Relaxed structures from a DFT study of cyclo[C(C(CH)(CH3))CHCHC(CH3)CHCH] adsorbed on Ru(10-11)

They can include metastable forms and reference structures, such as a clean host or a free molecule. Learned potentials proposed many of the starting structures, and made any amorphous part.

A slab (C10H11Ru96), relaxed in rev-vdW-DF2 with the first 48 atoms held:
117
Lattice="12.7002 0 0 -2.2867 12.4927 0 0 0 25" pbc="T T F"
Ru -0.196 1.928 6
Ru 6.154 1.928 6
Ru 1.54 4.01 6
Ru 7.89 4.01 6
Ru 3.275 6.092 6
Ru 9.625 6.092 6
Ru -1.339 8.174 6
Ru 5.011 8.174 6
Ru 0.396 10.256 6
Ru 6.746 10.256 6
Ru 2.132 12.338 6
Ru 8.482 12.338 6
Ru 2.401 1.528 6.343
Ru 8.751 1.528 6.343
Ru 4.136 3.61 6.343
Ru 10.486 3.61 6.343
Ru -0.478 5.692 6.343
Ru 5.872 5.692 6.343
Ru 1.257 7.774 6.343
Ru 7.607 7.774 6.343
Ru 2.993 9.856 6.343
Ru 9.343 9.856 6.343
Ru -1.622 11.938 6.343
Ru 4.728 11.938 6.343
Ru 4.419 1.61 8.058
Ru 10.769 1.61 8.058
Ru -0.196 3.692 8.058
Ru 6.154 3.692 8.058
Ru 1.54 5.774 8.058
Ru 7.89 5.774 8.058
Ru 3.275 7.856 8.058
Ru 9.625 7.856 8.058
Ru -1.339 9.939 8.058
Ru 5.011 9.939 8.058
Ru 0.396 12.021 8.058
Ru 6.746 12.021 8.058
Ru 0.665 1.21 8.401
Ru 7.015 1.21 8.401
Ru 2.401 3.292 8.401
Ru 8.751 3.292 8.401
Ru 4.136 5.374 8.401
Ru 10.486 5.374 8.401
Ru -0.478 7.456 8.401
Ru 5.872 7.456 8.401
Ru 1.257 9.539 8.401
Ru 7.607 9.539 8.401
Ru 2.993 11.621 8.401
Ru 9.343 11.621 8.401
Ru 10.754 3.394 10.113
Ru -0.229 5.48 10.087
Ru 1.53 7.542 10.147
Ru 5.014 11.704 10.146
Ru 2.671 1.294 10.18
Ru 9.029 1.298 10.152
Ru 4.416 3.378 10.166
Ru 6.15 5.462 10.159
Ru 7.889 7.539 10.153
Ru 3.276 9.624 10.154
Ru 9.617 9.619 10.153
Ru -1.344 11.709 10.153
Ru 5.273 0.909 10.473
Ru 11.646 0.905 10.492
Ru 0.653 2.98 10.519
Ru 7.01 2.984 10.473
Ru 2.385 5.037 10.497
Ru 8.748 5.057 10.475
Ru 4.127 7.141 10.478
Ru 10.489 7.145 10.467
Ru -0.482 9.239 10.48
Ru 5.875 9.219 10.481
Ru 1.25 11.318 10.476
Ru 7.606 11.307 10.481
Ru 7.345 0.958 12.126
Ru 9.069 3.033 12.13
Ru 4.469 5.127 12.145
Ru 10.789 5.138 12.114
Ru -0.159 7.19 12.127
Ru 6.184 7.203 12.146
Ru 1.567 9.287 12.139
Ru 7.913 9.277 12.147
Ru 3.324 11.34 12.125
Ru 9.633 11.339 12.138
Ru 0.929 0.944 12.192
Ru 2.685 3.085 12.182
Ru 9.883 0.569 12.424
Ru 7.027 4.746 12.429
Ru 2.413 6.85 12.421
Ru 8.756 6.821 12.427
Ru 4.138 8.897 12.43
Ru 10.484 8.888 12.425
Ru -0.492 10.929 12.417
Ru 5.879 10.988 12.424
Ru 3.604 0.481 12.481
Ru 5.323 2.684 12.516
Ru 11.616 2.674 12.541
Ru 0.67 4.772 12.507
C 4.788 1.432 14.051
C 2.352 3.236 14.344
C 1 1.134 14.351
C 2.299 1.796 14.35
H 5.657 0.947 14.525
C -0.216 1.929 14.498
C 1.125 4.024 14.485
C 3.525 1.016 14.589
C -0.165 3.357 14.623
H 3.272 3.686 14.73
H 0.958 0.128 14.776
H 11.624 1.416 14.939
H 1.234 4.968 15.035
H 11.379 5.118 15.151
H 10.482 3.588 15.301
C 11.466 4.058 15.432
H 0.398 11.694 15.479
C 1.203 12.424 15.648
H 2.149 11.867 15.654
H 11.734 4.008 16.504
H 3.333 0.378 16.646

A slab (C10H11Ru96), relaxed in rev-vdW-DF2 with the first 48 atoms held:
117
Lattice="12.7002 0 0 -2.2867 12.4927 0 0 0 25" pbc="T T F"
Ru -0.196 1.928 6
Ru 6.154 1.928 6
Ru 1.54 4.01 6
Ru 7.89 4.01 6
Ru 3.275 6.092 6
Ru 9.625 6.092 6
Ru -1.339 8.174 6
Ru 5.011 8.174 6
Ru 0.396 10.256 6
Ru 6.746 10.256 6
Ru 2.132 12.338 6
Ru 8.482 12.338 6
Ru 2.401 1.528 6.343
Ru 8.751 1.528 6.343
Ru 4.136 3.61 6.343
Ru 10.486 3.61 6.343
Ru -0.478 5.692 6.343
Ru 5.872 5.692 6.343
Ru 1.257 7.774 6.343
Ru 7.607 7.774 6.343
Ru 2.993 9.856 6.343
Ru 9.343 9.856 6.343
Ru -1.622 11.938 6.343
Ru 4.728 11.938 6.343
Ru 4.419 1.61 8.058
Ru 10.769 1.61 8.058
Ru -0.196 3.692 8.058
Ru 6.154 3.692 8.058
Ru 1.54 5.774 8.058
Ru 7.89 5.774 8.058
Ru 3.275 7.856 8.058
Ru 9.625 7.856 8.058
Ru -1.339 9.939 8.058
Ru 5.011 9.939 8.058
Ru 0.396 12.021 8.058
Ru 6.746 12.021 8.058
Ru 0.665 1.21 8.401
Ru 7.015 1.21 8.401
Ru 2.401 3.292 8.401
Ru 8.751 3.292 8.401
Ru 4.136 5.374 8.401
Ru 10.486 5.374 8.401
Ru -0.478 7.456 8.401
Ru 5.872 7.456 8.401
Ru 1.257 9.539 8.401
Ru 7.607 9.539 8.401
Ru 2.993 11.621 8.401
Ru 9.343 11.621 8.401
Ru -0.209 5.465 10.149
Ru 1.526 7.554 10.128
Ru 9.617 9.631 10.15
Ru -1.348 11.711 10.148
Ru 5.004 11.707 10.149
Ru 2.669 1.291 10.151
Ru 9.034 1.294 10.15
Ru 4.418 3.371 10.157
Ru 10.759 3.382 10.152
Ru 6.155 5.465 10.182
Ru 7.877 7.544 10.154
Ru 3.261 9.634 10.15
Ru 7.02 2.992 10.443
Ru 5.269 0.909 10.48
Ru 11.622 0.897 10.478
Ru 0.681 2.984 10.499
Ru 2.399 5.056 10.481
Ru 8.736 5.074 10.483
Ru 10.467 7.143 10.484
Ru 4.139 7.152 10.478
Ru -0.479 9.228 10.48
Ru 5.859 9.207 10.498
Ru 1.251 11.321 10.493
Ru 7.601 11.31 10.483
Ru 0.925 0.941 12.144
Ru 7.337 0.957 12.132
Ru 9.047 3.04 12.139
Ru 4.416 5.108 12.127
Ru 10.783 5.119 12.143
Ru -0.187 7.209 12.147
Ru 7.921 9.314 12.136
Ru 3.306 11.366 12.148
Ru 9.645 11.369 12.144
Ru 2.688 3.061 12.225
Ru 6.19 7.231 12.242
Ru 1.544 9.302 12.151
Ru 3.527 0.54 12.447
Ru 9.889 0.585 12.434
Ru 11.617 2.664 12.426
Ru 0.624 4.752 12.413
Ru 2.344 6.843 12.428
Ru 8.805 6.845 12.417
Ru 4.114 8.94 12.448
Ru 10.484 8.913 12.42
Ru -0.5 10.984 12.426
Ru 5.872 11.008 12.426
Ru 5.31 2.55 12.456
Ru 7.067 4.71 12.54
C 3.852 2.364 13.89
C 3.953 6.156 14.068
C 4.947 7.245 14.148
C 4.376 4.769 14.227
C 3.39 3.648 14.349
H 2.924 6.41 14.44
C 6.341 6.964 14.423
H 3.504 1.463 14.47
C 5.795 4.494 14.492
H 4.567 8.214 14.549
C 6.745 5.554 14.57
H 6.902 9.002 14.93
H 6.036 3.543 14.973
H 7.668 5.37 15.13
H 8.226 7.826 15.088
H 1.653 4.678 15.163
C 7.141 7.968 15.223
H 1.621 2.912 15.355
C 2.279 3.791 15.364
H 6.916 7.847 16.299
H 2.705 3.915 16.377

A slab (C10H11Ru96), relaxed in rev-vdW-DF2 with the first 48 atoms held:
117
Lattice="12.7002 0 0 -2.2867 12.4927 0 0 0 25" pbc="T T F"
Ru -0.196 1.928 6
Ru 6.154 1.928 6
Ru 1.54 4.01 6
Ru 7.89 4.01 6
Ru 3.275 6.092 6
Ru 9.625 6.092 6
Ru -1.339 8.174 6
Ru 5.011 8.174 6
Ru 0.396 10.256 6
Ru 6.746 10.256 6
Ru 2.132 12.338 6
Ru 8.482 12.338 6
Ru 2.401 1.528 6.343
Ru 8.751 1.528 6.343
Ru 4.136 3.61 6.343
Ru 10.486 3.61 6.343
Ru -0.478 5.692 6.343
Ru 5.872 5.692 6.343
Ru 1.257 7.774 6.343
Ru 7.607 7.774 6.343
Ru 2.993 9.856 6.343
Ru 9.343 9.856 6.343
Ru -1.622 11.938 6.343
Ru 4.728 11.938 6.343
Ru 4.419 1.61 8.058
Ru 10.769 1.61 8.058
Ru -0.196 3.692 8.058
Ru 6.154 3.692 8.058
Ru 1.54 5.774 8.058
Ru 7.89 5.774 8.058
Ru 3.275 7.856 8.058
Ru 9.625 7.856 8.058
Ru -1.339 9.939 8.058
Ru 5.011 9.939 8.058
Ru 0.396 12.021 8.058
Ru 6.746 12.021 8.058
Ru 0.665 1.21 8.401
Ru 7.015 1.21 8.401
Ru 2.401 3.292 8.401
Ru 8.751 3.292 8.401
Ru 4.136 5.374 8.401
Ru 10.486 5.374 8.401
Ru -0.478 7.456 8.401
Ru 5.872 7.456 8.401
Ru 1.257 9.539 8.401
Ru 7.607 9.539 8.401
Ru 2.993 11.621 8.401
Ru 9.343 11.621 8.401
Ru 2.678 1.298 10.15
Ru 9.015 1.309 10.122
Ru 10.758 3.383 10.146
Ru 6.146 5.45 10.129
Ru 7.872 7.535 10.146
Ru 3.251 9.641 10.105
Ru 4.993 11.707 10.12
Ru 4.413 3.377 10.15
Ru -0.2 5.466 10.153
Ru 1.538 7.546 10.15
Ru 9.626 9.633 10.179
Ru -1.346 11.713 10.159
Ru 5.278 0.896 10.472
Ru 11.611 0.881 10.495
Ru 0.658 2.985 10.477
Ru 7.014 2.985 10.475
Ru 2.397 5.059 10.479
Ru 8.739 5.071 10.482
Ru 4.14 7.15 10.493
Ru 10.468 7.149 10.482
Ru -0.497 9.239 10.48
Ru 5.857 9.224 10.493
Ru 1.246 11.304 10.485
Ru 7.595 11.316 10.49
Ru 0.985 0.991 12.129
Ru 7.306 0.97 12.128
Ru 2.71 3.042 12.142
Ru 9.058 3.041 12.147
Ru 4.431 5.098 12.136
Ru 10.797 5.128 12.144
Ru -0.177 7.213 12.131
Ru 7.913 9.228 12.112
Ru 1.593 9.271 12.144
Ru 3.3 11.369 12.137
Ru 6.135 7.205 12.211
Ru 9.676 11.396 12.205
Ru 3.554 0.588 12.419
Ru 5.279 2.654 12.427
Ru 11.633 2.688 12.417
Ru 0.663 4.749 12.43
Ru 7.009 4.728 12.414
Ru 8.731 6.735 12.428
Ru 2.38 6.808 12.422
Ru -0.404 11.011 12.431
Ru 9.875 0.623 12.476
Ru 4.1 8.919 12.544
Ru 10.526 8.879 12.499
Ru 5.847 11.002 12.513
C 5.403 7.998 13.95
C 8.163 9.092 14.212
C 6.972 9.964 14.186
C 9.514 9.64 14.345
C 7.152 11.411 14.335
C 8.514 11.954 14.268
C 5.636 9.349 14.41
C 9.694 11.095 14.353
H 4.873 7.333 14.649
H 7.994 8.095 14.641
H 10.941 0.45 14.73
H -0.875 11.099 14.834
H 0.62 0.203 14.972
H 10.207 9.066 14.989
H 6.466 11.949 14.993
C -1.815 11.617 15.124
H 3.851 9.364 15.636
C 4.837 9.846 15.604
H 4.673 10.932 15.579
H -1.951 11.428 16.206
H 5.378 9.602 16.537

A slab (C10H11Ru96), relaxed in rev-vdW-DF2 with the first 48 atoms held:
117
Lattice="12.7002 0 0 -2.2867 12.4927 0 0 0 25" pbc="T T F"
Ru -0.196 1.928 6
Ru 6.154 1.928 6
Ru 1.54 4.01 6
Ru 7.89 4.01 6
Ru 3.275 6.092 6
Ru 9.625 6.092 6
Ru -1.339 8.174 6
Ru 5.011 8.174 6
Ru 0.396 10.256 6
Ru 6.746 10.256 6
Ru 2.132 12.338 6
Ru 8.482 12.338 6
Ru 2.401 1.528 6.343
Ru 8.751 1.528 6.343
Ru 4.136 3.61 6.343
Ru 10.486 3.61 6.343
Ru -0.478 5.692 6.343
Ru 5.872 5.692 6.343
Ru 1.257 7.774 6.343
Ru 7.607 7.774 6.343
Ru 2.993 9.856 6.343
Ru 9.343 9.856 6.343
Ru -1.622 11.938 6.343
Ru 4.728 11.938 6.343
Ru 4.419 1.61 8.058
Ru 10.769 1.61 8.058
Ru -0.196 3.692 8.058
Ru 6.154 3.692 8.058
Ru 1.54 5.774 8.058
Ru 7.89 5.774 8.058
Ru 3.275 7.856 8.058
Ru 9.625 7.856 8.058
Ru -1.339 9.939 8.058
Ru 5.011 9.939 8.058
Ru 0.396 12.021 8.058
Ru 6.746 12.021 8.058
Ru 0.665 1.21 8.401
Ru 7.015 1.21 8.401
Ru 2.401 3.292 8.401
Ru 8.751 3.292 8.401
Ru 4.136 5.374 8.401
Ru 10.486 5.374 8.401
Ru -0.478 7.456 8.401
Ru 5.872 7.456 8.401
Ru 1.257 9.539 8.401
Ru 7.607 9.539 8.401
Ru 2.993 11.621 8.401
Ru 9.343 11.621 8.401
Ru 2.678 1.293 10.147
Ru 9.027 1.3 10.147
Ru 4.416 3.372 10.15
Ru 6.147 5.461 10.148
Ru 7.88 7.547 10.149
Ru 9.604 9.637 10.13
Ru -1.357 11.717 10.14
Ru 10.754 3.383 10.161
Ru -0.204 5.473 10.164
Ru 1.542 7.548 10.168
Ru 3.259 9.629 10.161
Ru 5.003 11.712 10.151
Ru 5.272 0.892 10.481
Ru 11.62 0.913 10.485
Ru 0.655 2.99 10.476
Ru 7.005 2.974 10.479
Ru 2.39 5.078 10.47
Ru 8.755 5.066 10.482
Ru 10.505 7.123 10.491
Ru 4.127 7.15 10.48
Ru -0.457 9.207 10.495
Ru 5.85 9.224 10.482
Ru 1.251 11.275 10.503
Ru 7.602 11.312 10.482
Ru 0.975 0.959 12.141
Ru 7.321 0.954 12.144
Ru 2.726 3.021 12.128
Ru 9.006 3.033 12.137
Ru 4.468 5.092 12.134
Ru 6.181 7.191 12.136
Ru 7.885 9.293 12.144
Ru 3.314 11.398 12.144
Ru 9.623 11.389 12.146
Ru 10.798 5.124 12.21
Ru -0.206 7.247 12.167
Ru 1.551 9.328 12.266
Ru 3.534 0.575 12.424
Ru 9.88 0.585 12.423
Ru 5.275 2.654 12.432
Ru 7.017 4.747 12.425
Ru 8.743 6.837 12.415
Ru 4.186 8.921 12.422
Ru 10.419 8.933 12.378
Ru -0.534 11.018 12.405
Ru 5.867 10.995 12.425
Ru 11.598 2.609 12.46
Ru 0.725 4.665 12.471
Ru 2.523 6.794 12.508
C 11.799 4.428 13.882
H 11.37 3.469 14.335
C -0.124 7.346 14.283
C 0.403 8.705 14.297
C 1.794 9.012 14.45
C 0.797 6.226 14.451
C 2.705 7.859 14.519
C 0.287 4.861 14.594
C 2.207 6.521 14.642
H -0.315 9.488 14.571
H -1.139 7.201 14.667
H 3.719 8.049 14.896
H 2.863 5.741 15.029
H 3.201 10.582 14.986
H 1.494 11.081 15.028
C 2.18 10.247 15.235
H 0.525 2.922 15.509
H 2.02 3.862 15.457
C 0.932 3.937 15.604
H 2.147 10.024 16.318
H 0.753 4.302 16.631
